Relaxed structures: Fm-3m ScN(100) on Pnma CaSc2O4(001)

3 cells of ScN(100) on 1 of CaSc2O4(001), with [011] along [010]; the film is strained by −1.4% and −1.4% in the plane and +0.9% along its normal. The learned potential PET-MAD placed the film on the substrate, for up to three pairs of terminations. DFT then relaxed up to 6 Å on each side of the interface, with the rest of the substrate held and the rest of the film rigid, and the same atoms of each slab alone.

The interface (8 Ca, 30 N, 32 O and 46 Sc atoms), relaxed in r2SCAN+rVV10:
116
Lattice="3.1395 0 0 0 9.4215 0 0 0 57.6" pbc="T T F"
O 2.358 0.22 7.246
O 0.786 6.764 7.827
Ca 2.357 2.308 8.002
Sc 0.788 8.822 8.158
Sc 2.356 5.635 8.304
O 0.786 4.053 8.357
O 0.786 1.339 9.352
O 2.355 8.338 9.776
O 2.356 5.462 10.296
Sc 2.356 0.749 10.699
Sc 0.787 4.044 10.707
Ca 0.785 7.195 11.091
O 2.355 2.816 11.385
O 0.786 0.238 11.91
O 0.785 4.907 12.598
O 2.355 7.46 13.081
Ca 0.785 2.409 13.297
Sc 2.355 5.465 13.808
Sc 0.785 8.754 13.751
O 2.355 0.754 14.152
O 2.355 3.539 14.736
O 0.785 5.883 15.258
O 0.785 8.667 15.841
Sc 2.355 0.668 16.242
Sc 0.785 3.957 16.185
Ca 2.355 7.013 16.696
O 0.785 1.962 16.913
O 2.355 4.515 17.395
O 2.355 9.226 18.15
O 0.785 6.673 18.633
Ca 2.355 2.302 18.849
Sc 2.355 5.378 19.303
Sc 0.785 8.667 19.36
O 0.785 3.956 19.704
O 0.785 1.172 20.287
O 2.355 8.25 20.809
O 2.355 5.465 21.393
Sc 2.355 0.754 21.737
Sc 0.785 4.043 21.794
Ca 0.785 7.119 22.248
O 2.355 2.749 22.464
O 0.785 0.196 22.947
O 0.789 4.909 23.694
O 2.357 7.486 23.898
Ca 0.781 2.53 24.523
Sc 2.367 5.58 24.797
Sc 0.787 8.568 24.817
O 2.356 0.324 25.699
O 2.36 3.656 25.779
O 0.785 6.656 25.907
Ca 2.356 6.793 27.616
Sc 2.356 0.522 27.759
Sc 2.35 3.634 27.774
O 0.787 2.052 27.957
O 0.786 8.59 28.01
O 0.785 4.97 28.07
N 2.357 0.514 30.134
Sc 0.785 2.069 30.195
N 2.356 3.613 30.162
Sc 0.786 5.206 30.167
N 2.357 6.784 30.165
Sc 0.786 8.353 30.158
Sc 2.357 0.493 32.419
N 0.788 2.063 32.416
Sc 2.358 3.64 32.42
N 0.788 5.204 32.423
Sc 2.357 6.779 32.409
N 0.788 8.355 32.413
N 2.359 0.497 34.673
Sc 0.789 2.067 34.677
N 2.359 3.635 34.676
Sc 0.789 5.208 34.675
N 2.359 6.779 34.675
Sc 0.789 8.347 34.675
Sc 2.359 0.496 36.931
N 0.789 2.067 36.931
Sc 2.359 3.637 36.931
N 0.789 5.207 36.931
Sc 2.359 6.777 36.931
N 0.789 8.348 36.931
N 2.359 0.496 39.203
Sc 0.789 2.067 39.203
N 2.359 3.637 39.203
Sc 0.789 5.207 39.203
N 2.359 6.777 39.203
Sc 0.789 8.348 39.203
Sc 2.359 0.496 41.474
N 0.789 2.067 41.474
Sc 2.359 3.637 41.474
N 0.789 5.207 41.474
Sc 2.359 6.777 41.474
N 0.789 8.348 41.474
N 2.359 0.496 43.746
Sc 0.789 2.067 43.746
N 2.359 3.637 43.746
Sc 0.789 5.207 43.746
N 2.359 6.777 43.746
Sc 0.789 8.348 43.746
Sc 2.359 0.496 46.018
N 0.789 2.067 46.018
Sc 2.359 3.637 46.018
N 0.789 5.207 46.018
Sc 2.359 6.777 46.018
N 0.789 8.348 46.018
Sc 0.792 2.066 48.247
Sc 0.792 5.207 48.247
Sc 0.792 8.347 48.247
N 2.358 0.495 48.264
N 2.358 3.636 48.264
N 2.358 6.776 48.264
Sc 2.359 0.495 50.44
Sc 2.359 3.635 50.44
Sc 2.359 6.776 50.44
N 0.79 2.066 50.464
N 0.79 5.206 50.464
N 0.79 8.347 50.464

The strained slab of Fm-3m ScN(100) alone (30 N and 30 Sc atoms), relaxed in r2SCAN+rVV10:
60
Lattice="3.1395 0 0 0 9.4215 0 0 0 33.6" pbc="T T F"
N 1.892 0.616 6.654
Sc 0.323 2.186 6.658
N 1.892 3.757 6.654
Sc 0.323 5.327 6.658
N 1.892 6.897 6.654
Sc 0.323 8.467 6.658
Sc 1.893 0.616 8.861
N 0.323 2.186 8.854
Sc 1.893 3.756 8.861
N 0.323 5.327 8.854
Sc 1.893 6.897 8.861
N 0.323 8.467 8.854
N 1.893 0.616 11.119
Sc 0.323 2.186 11.12
N 1.893 3.756 11.119
Sc 0.323 5.327 11.12
N 1.893 6.897 11.119
Sc 0.323 8.467 11.12
Sc 1.893 0.616 13.372
N 0.323 2.186 13.372
Sc 1.893 3.756 13.372
N 0.323 5.327 13.372
Sc 1.893 6.897 13.372
N 0.323 8.467 13.372
N 1.893 0.616 15.644
Sc 0.323 2.186 15.644
N 1.893 3.756 15.644
Sc 0.323 5.327 15.644
N 1.893 6.897 15.644
Sc 0.323 8.467 15.644
Sc 1.893 0.616 17.915
N 0.323 2.186 17.915
Sc 1.893 3.756 17.915
N 0.323 5.327 17.915
Sc 1.893 6.897 17.915
N 0.323 8.467 17.915
N 1.893 0.616 20.187
Sc 0.323 2.186 20.187
N 1.893 3.756 20.187
Sc 0.323 5.327 20.187
N 1.893 6.897 20.187
Sc 0.323 8.467 20.187
Sc 1.893 0.616 22.458
N 0.323 2.186 22.458
Sc 1.893 3.756 22.458
N 0.323 5.327 22.458
Sc 1.893 6.897 22.458
N 0.323 8.467 22.458
N 1.892 0.615 24.704
Sc 0.325 2.186 24.688
N 1.892 3.755 24.704
Sc 0.325 5.326 24.688
N 1.892 6.896 24.704
Sc 0.325 8.467 24.688
Sc 1.893 0.614 26.88
N 0.323 2.185 26.905
Sc 1.893 3.755 26.88
N 0.323 5.326 26.905
Sc 1.893 6.895 26.88
N 0.323 8.466 26.905
